Relaxed point defects in ZnSnB2O6 (R-3)

Each is one defect in a periodic cell, named by the atoms that it adds and removes. Nearby atoms may have rearranged, and its site needn't be the most stable one. Unless it was free, the lattice is the bulk crystal's, which may come from another functional.

One O vacancy (B16O47Sn8Zn8, charge +2), loosely relaxed in r2SCAN:
79
Lattice="-4.7269 -8.1872 0 -9.4538 0 0 -4.7269 -2.7291 -9.9584" pbc="T T T"
Zn -11.809 -6.814 -9.934
Zn -9.426 -2.754 -9.945
B -16.503 -9.684 -8.758
O -8.435 -9.669 -8.833
O -13.189 -9.565 -8.695
B -11.817 -9.583 -8.698
O -15.861 -8.469 -8.735
O -11.105 -8.394 -8.701
O -13.518 -6.702 -8.66
O -8.755 -6.71 -8.684
B -14.197 -5.504 -8.661
O -6.121 -5.469 -8.693
O -8.788 -4.33 -8.694
O -11.119 -2.691 -8.683
O -6.415 -2.593 -8.703
B -9.463 -5.52 -8.633
O -13.481 -4.328 -8.634
O -10.831 -5.588 -8.499
Sn -9.363 -8.354 -7.674
Sn -14.229 -8.246 -7.517
Sn -7.13 -4.115 -7.502
Sn -11.859 -4.192 -7.405
O -14.907 -9.759 -6.258
O -10.138 -9.656 -6.305
O -7.909 -8.006 -6.284
O -15.24 -6.88 -6.312
B -7.155 -6.837 -6.284
O -5.501 -3.84 -6.273
O -12.834 -2.75 -6.282
O -8.123 -2.788 -6.26
B -4.75 -2.688 -6.293
O -12.582 -8.055 -6.201
O -7.824 -5.625 -6.24
O -10.201 -3.973 -6.186
B -9.5 -2.771 -6.242
O -12.607 -5.639 -5.989
B -12.721 -6.897 -5.527
Zn -7.077 -1.43 -5.008
Zn -2.379 -1.375 -4.996
Zn -4.893 -5.147 -4.934
Zn -9.33 -5.296 -4.826
O -13.32 -7.025 -4.163
B -14.147 -8.208 -3.864
O -10.794 -8.082 -3.821
B -9.413 -8.141 -3.767
O -6.035 -8.089 -3.754
O -8.703 -6.954 -3.748
O -11.095 -5.254 -3.7
O -6.416 -5.244 -3.689
B -11.785 -4.051 -3.692
B -7.056 -4.023 -3.653
O -3.709 -4.026 -3.677
O -11.08 -2.869 -3.694
O -6.329 -2.862 -3.701
O -8.747 -1.184 -3.73
O -4.026 -1.159 -3.727
O -8.424 -3.99 -3.642
Sn -11.69 -6.789 -2.472
Sn -7.065 -6.807 -2.485
Sn -4.681 -2.676 -2.458
Sn -9.437 -2.681 -2.444
O -12.467 -8.315 -1.369
O -5.349 -6.637 -1.383
O -7.745 -8.328 -1.281
O -10.077 -6.63 -1.258
O -12.753 -5.453 -1.34
O -8.014 -5.447 -1.259
B -4.682 -5.435 -1.327
O -10.081 -4.242 -1.253
O -5.354 -4.234 -1.259
O -10.417 -1.344 -1.257
B -7.061 -1.331 -1.292
O -5.687 -1.347 -1.267
B -2.342 -1.337 -1.257
B -9.388 -5.433 -1.248
O -7.771 -2.506 -1.237
O -3.028 -2.525 -1.247
Zn -11.769 -4.1 -0.03
Zn -9.445 -0.055 -0.047

One O vacancy (B16O47Sn8Zn8, charge +1, atomic moments summing to 0.7 μB), loosely relaxed in r2SCAN:
79
Lattice="-4.7269 -8.1872 0 -9.4538 0 0 -4.7269 -2.7291 -9.9584" pbc="T T T"
Zn -9.445 -10.898 -9.926
Zn -11.798 -6.83 -9.934
Zn -9.487 -2.73 -9.926
O -11.133 -8.421 -8.824
O -8.744 -6.652 -8.803
B -16.599 -9.606 -8.676
O -13.215 -9.581 -8.699
B -11.833 -9.589 -8.745
O -8.519 -9.546 -8.68
O -15.87 -8.432 -8.723
O -13.509 -6.697 -8.666
B -14.189 -5.499 -8.677
B -9.447 -5.483 -8.709
O -6.109 -5.468 -8.709
O -13.474 -4.322 -8.655
O -8.795 -4.272 -8.7
O -11.208 -2.63 -8.666
O -6.434 -2.605 -8.712
O -10.826 -5.535 -8.577
Sn -14.227 -8.251 -7.521
Sn -9.518 -8.136 -7.486
Sn -7.124 -4.13 -7.519
Sn -11.849 -4.185 -7.42
O -14.875 -9.775 -6.263
B -7.081 -6.864 -6.256
O -15.156 -6.844 -6.298
O -7.786 -5.662 -6.258
O -5.479 -3.897 -6.301
O -8.105 -2.821 -6.251
B -4.746 -2.723 -6.279
O -10.147 -9.727 -6.225
O -12.573 -8.076 -6.214
O -7.756 -8.052 -6.229
O -10.186 -3.988 -6.201
O -12.826 -2.8 -6.245
B -9.479 -2.789 -6.247
O -12.56 -5.657 -5.998
B -12.69 -6.914 -5.548
Zn -7.06 -1.455 -5.019
Zn -11.833 -1.381 -5.017
Zn -9.329 -5.342 -4.88
Zn -4.886 -5.182 -4.948
O -13.295 -7.037 -4.172
B -14.128 -8.213 -3.868
B -9.415 -8.152 -3.753
O -10.795 -8.1 -3.792
O -6.011 -8.09 -3.745
O -8.707 -6.965 -3.744
O -11.089 -5.261 -3.695
O -6.426 -5.262 -3.702
B -11.784 -4.061 -3.697
O -8.438 -4.007 -3.655
B -7.068 -4.042 -3.655
O -3.708 -4.041 -3.678
O -11.082 -2.875 -3.705
O -6.336 -2.884 -3.686
O -8.732 -1.193 -3.733
O -4.024 -1.165 -3.705
Sn -11.706 -6.793 -2.472
Sn -7.057 -6.821 -2.483
Sn -4.677 -2.684 -2.453
Sn -9.45 -2.675 -2.444
O -5.342 -6.645 -1.393
O -12.478 -8.314 -1.348
O -7.747 -8.319 -1.279
O -10.088 -6.627 -1.257
O -12.755 -5.462 -1.34
B -9.398 -5.431 -1.26
O -8.028 -5.445 -1.289
B -4.683 -5.441 -1.326
O -10.092 -4.24 -1.256
O -5.363 -4.246 -1.294
O -3.021 -2.514 -1.268
O -10.41 -1.328 -1.253
B -7.075 -1.334 -1.284
O -5.698 -1.348 -1.262
B -2.336 -1.325 -1.259
O -7.777 -2.513 -1.248
Zn -11.793 -4.107 -0.011

One Zn vacancy (B16O48Sn8Zn7, charge -2), loosely relaxed in r2SCAN:
79
Lattice="-4.7269 -8.1872 0 -9.4538 0 0 -4.7269 -2.7291 -9.9584" pbc="T T T"
B -11.817 -9.563 -8.674
B -16.555 -9.548 -8.674
O -13.208 -9.519 -8.721
O -15.821 -8.366 -8.723
O -11.126 -8.358 -8.696
O -13.515 -6.681 -8.721
O -8.778 -6.657 -8.67
B -14.174 -5.453 -8.673
B -9.456 -5.459 -8.674
O -6.109 -5.456 -8.692
O -10.83 -5.446 -8.671
O -8.756 -4.277 -8.673
O -11.13 -2.563 -8.695
O -8.435 -9.525 -8.565
O -13.486 -4.31 -8.563
O -6.443 -2.543 -8.566
Sn -14.179 -8.193 -7.503
Sn -9.462 -8.216 -7.485
Sn -11.84 -4.079 -7.485
Sn -7.067 -4.081 -7.486
O -14.861 -9.716 -6.273
O -12.52 -8.013 -6.272
O -10.434 -6.855 -6.252
O -15.166 -6.837 -6.275
O -7.757 -5.61 -6.251
O -10.175 -3.914 -6.251
O -10.114 -9.707 -6.195
O -7.802 -7.99 -6.221
B -11.812 -6.829 -6.249
B -7.092 -6.818 -6.249
O -12.472 -5.627 -6.222
O -5.447 -3.907 -6.192
O -12.806 -2.764 -6.194
O -8.092 -2.761 -6.221
B -9.462 -2.735 -6.249
B -4.729 -2.731 -6.218
Zn -14.181 -5.459 -4.982
Zn -9.456 -5.459 -4.982
Zn -11.818 -1.367 -4.983
Zn -7.091 -1.367 -4.983
O -6.106 -8.155 -3.768
O -13.465 -7.014 -3.769
O -8.795 -1.212 -3.766
B -14.183 -8.189 -3.743
O -10.819 -8.157 -3.739
B -9.449 -8.186 -3.712
O -8.735 -7.006 -3.711
O -11.154 -5.309 -3.711
O -6.436 -5.292 -3.739
B -11.82 -4.101 -3.712
O -8.475 -4.063 -3.708
B -7.096 -4.091 -3.712
O -3.745 -4.082 -3.687
O -11.11 -2.929 -3.742
O -6.39 -2.906 -3.688
O -4.046 -1.202 -3.689
Sn -11.844 -6.835 -2.476
Sn -7.073 -6.842 -2.475
Sn -9.453 -2.702 -2.477
Sn -4.725 -2.729 -2.461
O -12.467 -8.376 -1.395
O -5.424 -6.609 -1.398
O -10.473 -1.392 -1.395
O -7.779 -8.355 -1.267
O -10.154 -6.644 -1.288
O -12.802 -5.461 -1.268
B -9.454 -5.461 -1.288
O -8.08 -5.474 -1.291
B -4.737 -5.466 -1.288
O -10.129 -4.262 -1.292
O -7.786 -2.559 -1.267
B -7.092 -1.355 -1.288
B -2.353 -1.37 -1.287
O -5.393 -4.237 -1.24
O -3.089 -2.551 -1.238
O -5.7 -1.401 -1.241
Zn -11.818 -4.095 -0.004
Zn -7.092 -4.095 -0.004
Zn -4.728 -0.002 -0.004

One Zn vacancy (B16O48Sn8Zn7, charge -1, atomic moments summing to 0.9 μB), loosely relaxed in r2SCAN:
79
Lattice="-4.7269 -8.1872 0 -9.4538 0 0 -4.7269 -2.7291 -9.9584" pbc="T T T"
B -16.549 -9.559 -8.69
B -11.824 -9.563 -8.679
O -13.216 -9.521 -8.73
O -15.824 -8.374 -8.735
O -11.131 -8.361 -8.694
O -13.524 -6.686 -8.721
O -8.782 -6.664 -8.676
B -14.178 -5.461 -8.681
O -10.836 -5.455 -8.679
B -9.458 -5.465 -8.679
O -6.112 -5.453 -8.711
O -8.761 -4.279 -8.675
O -11.139 -2.575 -8.706
O -8.434 -9.513 -8.595
O -13.478 -4.321 -8.572
O -6.459 -2.55 -8.574
Sn -14.191 -8.196 -7.489
Sn -9.464 -8.208 -7.473
Sn -11.83 -4.081 -7.47
Sn -7.08 -4.089 -7.476
O -14.865 -9.716 -6.277
O -12.523 -8.015 -6.271
O -15.168 -6.838 -6.278
B -7.093 -6.823 -6.253
O -7.76 -5.616 -6.251
O -10.121 -9.711 -6.203
O -7.801 -7.998 -6.232
O -10.441 -6.851 -6.249
B -11.818 -6.829 -6.244
O -12.485 -5.631 -6.224
O -10.173 -3.916 -6.248
O -5.444 -3.91 -6.205
O -12.808 -2.761 -6.208
O -8.094 -2.756 -6.223
B -9.464 -2.734 -6.249
B -4.731 -2.732 -6.226
Zn -9.454 -5.459 -4.982
Zn -4.729 -5.461 -4.98
Zn -11.817 -1.365 -4.984
Zn -7.093 -1.367 -4.981
O -6.105 -8.16 -3.753
O -13.465 -7.009 -3.756
O -8.79 -1.206 -3.757
B -14.181 -8.186 -3.734
O -10.815 -8.163 -3.739
B -9.445 -8.188 -3.713
O -8.737 -7.005 -3.713
O -11.148 -5.305 -3.709
O -6.426 -5.287 -3.737
B -11.815 -4.098 -3.708
O -8.47 -4.067 -3.712
B -7.093 -4.089 -3.715
O -3.74 -4.079 -3.683
O -11.111 -2.921 -3.728
O -6.388 -2.902 -3.691
O -4.042 -1.205 -3.685
Sn -11.836 -6.828 -2.49
Sn -7.074 -6.836 -2.498
Sn -9.44 -2.712 -2.488
Sn -4.728 -2.723 -2.466
O -12.452 -8.369 -1.387
O -5.431 -6.599 -1.386
O -10.474 -1.405 -1.367
O -7.769 -8.343 -1.257
O -10.147 -6.64 -1.288
O -12.798 -5.466 -1.251
B -9.452 -5.454 -1.284
O -8.074 -5.467 -1.283
B -4.731 -5.459 -1.279
O -10.127 -4.254 -1.286
O -7.783 -2.556 -1.268
B -7.087 -1.356 -1.282
B -2.359 -1.359 -1.272
O -5.385 -4.234 -1.239
O -3.085 -2.545 -1.229
O -5.694 -1.396 -1.232
Zn -7.092 -4.094 -0.005
Zn -2.365 -4.095 -0.003
Zn -4.728 -0.003 -0.003

One B vacancy (B15O48Sn8Zn8, charge -3), loosely relaxed in r2SCAN:
79
Lattice="-4.7269 -8.1872 0 -9.4538 0 0 -4.7269 -2.7291 -9.9584" pbc="T T T"
Zn -11.788 -6.785 -9.887
Zn -7.135 -6.817 -9.89
Zn -9.432 -2.773 -9.887
Zn -4.725 -2.729 -9.896
O -8.454 -9.505 -8.778
O -11.118 -8.361 -8.783
O -6.105 -5.448 -8.781
O -13.458 -4.298 -8.778
O -11.133 -2.564 -8.782
O -6.446 -2.571 -8.778
B -16.537 -9.557 -8.729
O -13.195 -9.529 -8.692
B -11.812 -9.544 -8.727
O -15.833 -8.367 -8.696
O -13.509 -6.665 -8.695
B -14.187 -5.459 -8.729
O -8.833 -6.695 -8.63
B -9.451 -5.458 -8.599
O -10.831 -5.375 -8.63
O -8.69 -4.304 -8.629
Sn -14.18 -8.186 -7.457
Sn -9.497 -8.309 -7.39
Sn -6.96 -4.072 -7.391
Sn -11.898 -3.997 -7.393
O -14.785 -9.713 -6.26
O -10.315 -9.6 -6.287
O -12.556 -7.949 -6.259
O -15.2 -6.901 -6.263
O -5.442 -4.134 -6.274
O -12.609 -2.643 -6.285
O -7.815 -8.021 -6.23
B -11.82 -6.788 -6.248
O -10.454 -6.789 -6.244
B -7.12 -6.845 -6.248
O -7.803 -5.661 -6.242
O -12.49 -5.597 -6.232
O -10.104 -3.927 -6.239
O -8.054 -2.759 -6.232
B -9.419 -2.745 -6.246
Zn -4.748 -5.374 -5.068
Zn -7.001 -1.391 -5.071
Zn -2.43 -1.431 -5.07
Zn -9.453 -5.46 -5.044
B -14.179 -8.187 -3.725
O -10.833 -8.163 -3.665
B -9.46 -8.183 -3.696
O -6.104 -8.184 -3.712
O -13.487 -6.994 -3.714
O -8.755 -6.998 -3.706
O -11.134 -5.293 -3.706
O -6.419 -5.301 -3.663
B -11.808 -4.089 -3.696
O -8.467 -4.082 -3.704
B -7.088 -4.101 -3.696
O -3.724 -4.09 -3.651
O -11.105 -2.91 -3.666
O -6.405 -2.914 -3.652
O -8.764 -1.196 -3.713
O -4.047 -1.182 -3.652
Sn -11.825 -6.813 -2.497
Sn -7.092 -6.838 -2.497
Sn -9.442 -2.725 -2.494
Sn -4.723 -2.73 -2.507
O -12.494 -8.358 -1.291
O -7.768 -8.355 -1.263
O -10.161 -6.639 -1.272
O -5.42 -6.643 -1.289
O -12.803 -5.47 -1.265
B -9.452 -5.46 -1.272
O -8.077 -5.485 -1.274
B -4.729 -5.456 -1.262
O -10.118 -4.255 -1.274
O -7.786 -2.552 -1.262
O -10.443 -1.375 -1.291
B -7.084 -1.364 -1.262
O -5.708 -1.394 -1.251
B -2.363 -1.37 -1.262
O -5.391 -4.249 -1.25
O -3.076 -2.546 -1.248

One B vacancy (B15O48Sn8Zn8, charge -2, atomic moments summing to 0.9 μB), loosely relaxed in r2SCAN:
79
Lattice="-4.7269 -8.1872 0 -9.4538 0 0 -4.7269 -2.7291 -9.9584" pbc="T T T"
Zn -11.799 -6.799 -9.922
Zn -7.128 -6.816 -9.912
Zn -9.443 -2.767 -9.906
Zn -4.723 -2.721 -9.921
O -11.126 -8.358 -8.765
O -6.11 -5.441 -8.756
O -13.465 -4.294 -8.773
O -6.436 -2.56 -8.757
B -16.541 -9.554 -8.714
O -13.203 -9.532 -8.692
B -11.822 -9.54 -8.726
O -8.457 -9.52 -8.742
O -15.833 -8.369 -8.697
O -13.512 -6.664 -8.696
B -14.191 -5.462 -8.726
O -10.827 -5.395 -8.654
O -11.143 -2.57 -8.729
O -8.817 -6.691 -8.633
B -9.444 -5.46 -8.616
O -8.699 -4.298 -8.636
Sn -14.18 -8.189 -7.46
Sn -9.498 -8.278 -7.406
Sn -11.889 -4.055 -7.431
Sn -6.973 -4.057 -7.409
O -14.842 -9.723 -6.26
O -10.233 -9.621 -6.25
O -12.537 -7.976 -6.265
O -15.179 -6.882 -6.254
O -5.373 -4.134 -6.296
B -9.445 -2.742 -6.252
O -7.802 -8.012 -6.235
B -11.816 -6.801 -6.249
O -10.448 -6.792 -6.243
B -7.1 -6.834 -6.246
O -12.494 -5.613 -6.241
O -7.761 -5.631 -6.237
O -10.144 -3.919 -6.247
O -8.072 -2.752 -6.244
O -12.672 -2.731 -6.215
Zn -6.982 -1.387 -5.064
Zn -9.453 -5.457 -5.029
Zn -4.727 -5.398 -5.016
Zn -2.444 -1.398 -5.029
B -14.178 -8.187 -3.727
O -10.833 -8.16 -3.669
B -9.46 -8.177 -3.698
O -6.104 -8.178 -3.714
O -13.484 -6.993 -3.716
O -8.752 -6.994 -3.711
O -11.137 -5.289 -3.708
O -6.418 -5.299 -3.678
B -11.812 -4.087 -3.699
O -8.469 -4.08 -3.712
B -7.091 -4.099 -3.699
O -3.729 -4.089 -3.653
O -11.113 -2.902 -3.691
O -6.399 -2.915 -3.671
O -8.766 -1.195 -3.721
O -4.048 -1.18 -3.659
Sn -11.819 -6.81 -2.493
Sn -7.095 -6.83 -2.495
Sn -9.449 -2.724 -2.505
Sn -4.727 -2.727 -2.502
O -12.493 -8.352 -1.283
O -7.766 -8.351 -1.262
O -10.162 -6.638 -1.265
O -5.424 -6.641 -1.286
O -12.805 -5.473 -1.259
B -9.455 -5.456 -1.272
O -8.078 -5.48 -1.277
B -4.73 -5.454 -1.262
O -10.123 -4.251 -1.278
O -5.394 -4.248 -1.255
O -7.79 -2.549 -1.272
O -3.076 -2.545 -1.254
O -10.442 -1.375 -1.29
B -7.088 -1.362 -1.266
O -5.712 -1.389 -1.253
B -2.363 -1.367 -1.264

One Sn vacancy (B16O48Sn7Zn8, charge -4), loosely relaxed in r2SCAN:
79
Lattice="-4.7269 -8.1872 0 -9.4538 0 0 -4.7269 -2.7291 -9.9584" pbc="T T T"
B -11.829 -9.564 -8.688
B -16.547 -9.535 -8.688
O -13.208 -9.545 -8.696
O -8.473 -9.507 -8.732
O -15.841 -8.35 -8.699
O -13.487 -6.667 -8.696
B -14.163 -5.464 -8.688
B -9.452 -5.458 -8.668
O -13.448 -4.284 -8.734
O -6.436 -2.585 -8.73
O -11.135 -8.389 -8.631
O -8.753 -6.641 -8.608
O -10.825 -5.475 -8.604
O -6.073 -5.449 -8.63
O -8.78 -4.261 -8.608
O -11.15 -2.537 -8.632
Sn -14.186 -8.186 -7.468
Sn -9.445 -8.186 -7.469
Sn -11.816 -4.092 -7.47
Sn -7.09 -4.099 -7.471
O -10.153 -9.735 -6.334
O -7.771 -7.987 -6.309
B -11.814 -6.839 -6.255
B -7.077 -6.812 -6.255
O -12.483 -5.65 -6.312
O -5.4 -3.925 -6.334
O -12.807 -2.714 -6.337
B -9.468 -2.726 -6.255
O -8.104 -2.739 -6.312
B -4.725 -2.729 -6.274
O -14.869 -9.709 -6.249
O -12.518 -8.026 -6.246
O -10.435 -6.87 -6.212
O -15.152 -6.83 -6.246
O -7.743 -5.603 -6.211
O -10.183 -3.905 -6.209
Zn -9.455 -5.46 -4.902
Zn -4.76 -5.38 -4.88
Zn -7.006 -1.377 -4.88
Zn -2.412 -1.43 -4.883
O -3.681 -4.105 -3.98
O -6.443 -2.946 -3.974
O -4.053 -1.136 -3.975
B -9.418 -8.208 -3.761
B -11.851 -4.111 -3.761
B -7.089 -4.056 -3.759
O -8.801 -1.21 -3.751
B -14.179 -8.188 -3.739
O -10.823 -8.144 -3.694
O -6.096 -8.147 -3.746
O -13.459 -7.021 -3.75
O -8.764 -6.957 -3.668
O -11.096 -5.304 -3.663
O -6.44 -5.305 -3.692
O -8.5 -4.113 -3.665
O -11.092 -2.926 -3.695
Sn -11.819 -6.825 -2.493
Sn -7.087 -6.828 -2.495
Sn -9.455 -2.724 -2.491
O -12.535 -8.343 -1.322
O -7.74 -8.342 -1.291
O -5.416 -6.688 -1.317
O -12.808 -5.501 -1.291
O -7.812 -2.534 -1.29
O -10.406 -1.346 -1.32
O -10.173 -6.627 -1.237
B -9.453 -5.459 -1.247
O -8.082 -5.499 -1.24
B -4.759 -5.439 -1.224
O -10.103 -4.25 -1.236
B -2.362 -1.404 -1.225
B -7.054 -1.349 -1.224
O -5.398 -4.323 -1.01
O -3.01 -2.513 -1.008
O -5.77 -1.355 -1.005
Zn -14.177 -8.188 -0.088
Zn -2.446 -4.081 -0.101
Zn -7.036 -4.029 -0.101
Zn -4.694 -0.081 -0.104

One Sn vacancy (B16O48Sn7Zn8, charge -3, atomic moments summing to 0.9 μB), loosely relaxed in r2SCAN:
79
Lattice="-4.7269 -8.1872 0 -9.4538 0 0 -4.7269 -2.7291 -9.9584" pbc="T T T"
B -11.828 -9.562 -8.69
B -16.547 -9.537 -8.69
O -13.208 -9.545 -8.699
O -8.472 -9.51 -8.73
O -15.842 -8.351 -8.701
O -13.489 -6.668 -8.698
B -14.166 -5.465 -8.691
B -9.452 -5.458 -8.673
O -13.453 -4.284 -8.731
O -6.435 -2.584 -8.728
O -11.135 -8.385 -8.638
O -8.755 -6.643 -8.619
O -10.825 -5.468 -8.616
O -6.079 -5.452 -8.643
O -8.772 -4.264 -8.627
O -11.147 -2.539 -8.642
Sn -14.185 -8.185 -7.473
Sn -9.448 -8.192 -7.472
Sn -11.82 -4.088 -7.472
Sn -7.085 -4.096 -7.472
O -10.151 -9.731 -6.323
O -7.77 -7.989 -6.302
B -11.812 -6.838 -6.254
B -7.077 -6.812 -6.253
O -12.484 -5.648 -6.303
O -5.407 -3.923 -6.315
O -12.807 -2.719 -6.326
B -9.467 -2.724 -6.252
O -8.1 -2.737 -6.301
B -4.726 -2.729 -6.271
O -14.869 -9.707 -6.245
O -12.517 -8.024 -6.244
O -10.434 -6.865 -6.215
O -15.15 -6.83 -6.243
O -7.744 -5.604 -6.214
O -10.178 -3.905 -6.213
Zn -9.453 -5.459 -4.928
Zn -4.738 -5.406 -4.91
Zn -7.025 -1.366 -4.911
Zn -2.408 -1.412 -4.902
O -3.692 -4.119 -3.952
O -4.053 -1.143 -3.955
O -6.451 -2.926 -3.936
B -9.428 -8.206 -3.757
B -11.848 -4.102 -3.753
B -7.077 -4.069 -3.75
B -14.179 -8.19 -3.735
O -10.827 -8.15 -3.696
O -6.097 -8.151 -3.737
O -13.458 -7.021 -3.746
O -8.762 -6.964 -3.673
O -11.101 -5.297 -3.671
O -6.421 -5.299 -3.692
O -8.484 -4.108 -3.676
O -11.104 -2.917 -3.689
O -8.799 -1.211 -3.745
Sn -11.818 -6.822 -2.491
Sn -7.089 -6.825 -2.491
Sn -9.452 -2.729 -2.49
O -7.754 -8.351 -1.291
O -12.531 -8.348 -1.315
O -5.418 -6.687 -1.311
O -12.81 -5.497 -1.288
B -9.454 -5.457 -1.252
O -7.801 -2.541 -1.296
O -10.416 -1.35 -1.309
O -10.175 -6.625 -1.242
O -8.082 -5.498 -1.249
B -4.756 -5.443 -1.225
O -10.106 -4.248 -1.242
B -7.058 -1.355 -1.231
B -2.368 -1.393 -1.232
O -5.406 -4.322 -1.027
O -2.993 -2.534 -1.044
O -5.76 -1.339 -1.032
Zn -14.177 -8.187 -0.055
Zn -2.426 -4.096 -0.075
Zn -7.046 -4.047 -0.084
Zn -4.712 -0.051 -0.078

One interstitial O atom (B16O49Sn8Zn8, charge -2), loosely relaxed in r2SCAN:
81
Lattice="-4.7269 -8.1872 0 -9.4538 0 0 -4.7269 -2.7291 -9.9584" pbc="T T T"
B -14.199 -5.468 -8.76
O -6.122 -5.455 -8.789
O -13.463 -4.308 -8.819
O -11.151 -2.562 -8.782
O -6.451 -2.549 -8.774
B -16.567 -9.554 -8.705
O -8.492 -9.567 -8.666
O -13.224 -9.528 -8.714
B -11.847 -9.541 -8.731
O -15.872 -8.368 -8.657
O -11.131 -8.366 -8.683
O -13.526 -6.674 -8.705
B -9.479 -5.488 -8.665
O -10.856 -5.438 -8.692
O -8.77 -4.301 -8.699
O -8.821 -6.691 -8.617
Sn -14.198 -8.187 -7.478
Sn -11.864 -4.062 -7.515
Sn -7.084 -4.081 -7.54
Sn -9.485 -8.299 -7.406
O -5.386 -3.983 -6.579
O -12.743 -2.639 -6.437
O -14.846 -9.718 -6.266
O -12.543 -7.992 -6.254
O -10.455 -6.861 -6.27
O -15.18 -6.842 -6.261
B -11.828 -6.812 -6.267
B -7.102 -6.821 -6.256
O -12.489 -5.607 -6.276
O -7.761 -5.612 -6.27
O -10.154 -3.913 -6.321
O -8.073 -2.755 -6.277
B -9.449 -2.735 -6.287
O -7.811 -7.998 -6.22
O -10.137 -9.746 -6.112
B -4.682 -2.854 -5.949
Zn -9.431 -5.452 -5.065
Zn -11.786 -9.531 -4.957
Zn -4.768 -5.327 -5.03
Zn -2.419 -1.433 -5.012
O -4.49 -3.371 -4.631
O -10.985 -5.35 -3.796
O -11.084 -2.917 -3.75
B -14.2 -8.119 -3.748
O -10.825 -8.113 -3.677
B -9.449 -8.119 -3.663
O -6.118 -8.115 -3.74
O -13.5 -6.927 -3.743
O -8.743 -6.932 -3.714
O -6.454 -5.211 -3.684
O -8.548 -4.061 -3.72
B -7.178 -4.032 -3.657
O -8.798 -1.132 -3.749
O -3.996 -1.087 -3.599
B -11.651 -4.165 -3.539
O -6.601 -2.808 -3.515
O -12.804 -4.369 -2.912
Sn -4.677 -2.806 -2.643
Sn -7.096 -6.779 -2.506
Sn -11.865 -6.729 -2.489
Sn -9.45 -2.652 -2.509
O -12.477 -8.35 -1.346
O -7.769 -8.272 -1.252
O -10.174 -6.59 -1.284
O -5.461 -6.65 -1.278
B -9.469 -5.41 -1.287
O -8.092 -5.427 -1.273
O -10.156 -4.214 -1.313
B -7.071 -1.367 -1.318
O -5.705 -1.427 -1.311
O -10.459 -1.321 -1.318
B -2.389 -1.304 -1.264
B -4.73 -5.484 -1.157
O -5.366 -4.265 -1.224
O -7.837 -2.522 -1.242
O -3.106 -2.456 -1.21
O -12.829 -5.655 -0.943
Zn -4.767 -0.036 -0.075
Zn -14.157 -8.188 -0.019
Zn -7.071 -4.056 -0.023
Zn -2.444 -4.065 -0.027

One interstitial O atom (B16O49Sn8Zn8, charge -1, atomic moments summing to 0.9 μB), loosely relaxed in r2SCAN:
81
Lattice="-4.7269 -8.1872 0 -9.4538 0 0 -4.7269 -2.7291 -9.9584" pbc="T T T"
B -14.196 -5.46 -8.752
O -6.119 -5.447 -8.786
O -13.453 -4.302 -8.813
O -6.459 -2.548 -8.781
B -16.563 -9.552 -8.692
O -8.487 -9.564 -8.655
O -13.223 -9.522 -8.704
B -11.846 -9.538 -8.732
O -15.869 -8.365 -8.67
O -11.134 -8.36 -8.691
O -13.522 -6.665 -8.69
B -9.488 -5.485 -8.676
O -10.864 -5.446 -8.684
O -8.79 -4.293 -8.715
O -11.155 -2.563 -8.734
O -8.817 -6.683 -8.64
Sn -7.122 -4.083 -7.561
Sn -14.201 -8.185 -7.478
Sn -11.859 -4.075 -7.496
Sn -9.493 -8.251 -7.428
O -5.401 -3.976 -6.621
O -14.852 -9.714 -6.258
O -15.191 -6.842 -6.26
O -10.466 -6.848 -6.258
B -7.115 -6.818 -6.261
O -7.771 -5.608 -6.276
O -10.163 -3.914 -6.305
O -8.08 -2.756 -6.272
O -12.768 -2.705 -6.316
B -9.458 -2.735 -6.275
O -10.162 -9.731 -6.182
O -12.553 -7.983 -6.249
O -7.818 -8 -6.232
B -11.84 -6.804 -6.245
O -12.502 -5.594 -6.232
B -4.748 -2.821 -6.031
Zn -4.787 -5.391 -5.051
Zn -11.809 -9.514 -4.995
Zn -9.439 -5.454 -5.047
Zn -11.83 -1.382 -4.997
O -4.711 -3.315 -4.653
B -14.176 -8.136 -3.737
O -10.81 -8.146 -3.682
B -9.433 -8.143 -3.674
O -6.097 -8.129 -3.736
O -8.732 -6.958 -3.719
O -13.477 -6.946 -3.733
O -10.992 -5.339 -3.734
O -6.434 -5.242 -3.704
O -8.52 -4.077 -3.708
B -7.155 -4.069 -3.667
O -11.052 -2.911 -3.748
O -8.772 -1.149 -3.735
B -11.653 -4.14 -3.56
O -3.985 -1.121 -3.605
O -6.554 -2.837 -3.55
O -12.907 -4.278 -3.116
Sn -11.822 -6.774 -2.49
Sn -7.089 -6.796 -2.499
Sn -9.442 -2.674 -2.499
Sn -4.68 -2.748 -2.53
O -12.477 -8.348 -1.309
O -7.758 -8.295 -1.253
O -10.154 -6.612 -1.269
O -5.438 -6.637 -1.281
B -9.455 -5.427 -1.282
O -8.076 -5.443 -1.273
O -10.136 -4.228 -1.301
O -7.805 -2.534 -1.252
B -7.075 -1.361 -1.284
O -5.703 -1.401 -1.276
O -10.439 -1.329 -1.308
B -2.366 -1.318 -1.254
B -4.714 -5.467 -1.201
O -5.367 -4.254 -1.234
O -3.075 -2.482 -1.203
O -12.798 -5.593 -1.056
Zn -14.176 -8.179 -0.005
Zn -9.471 -8.19 -0.032
Zn -7.082 -4.078 -0.004
Zn -2.398 -4.08 -0.011
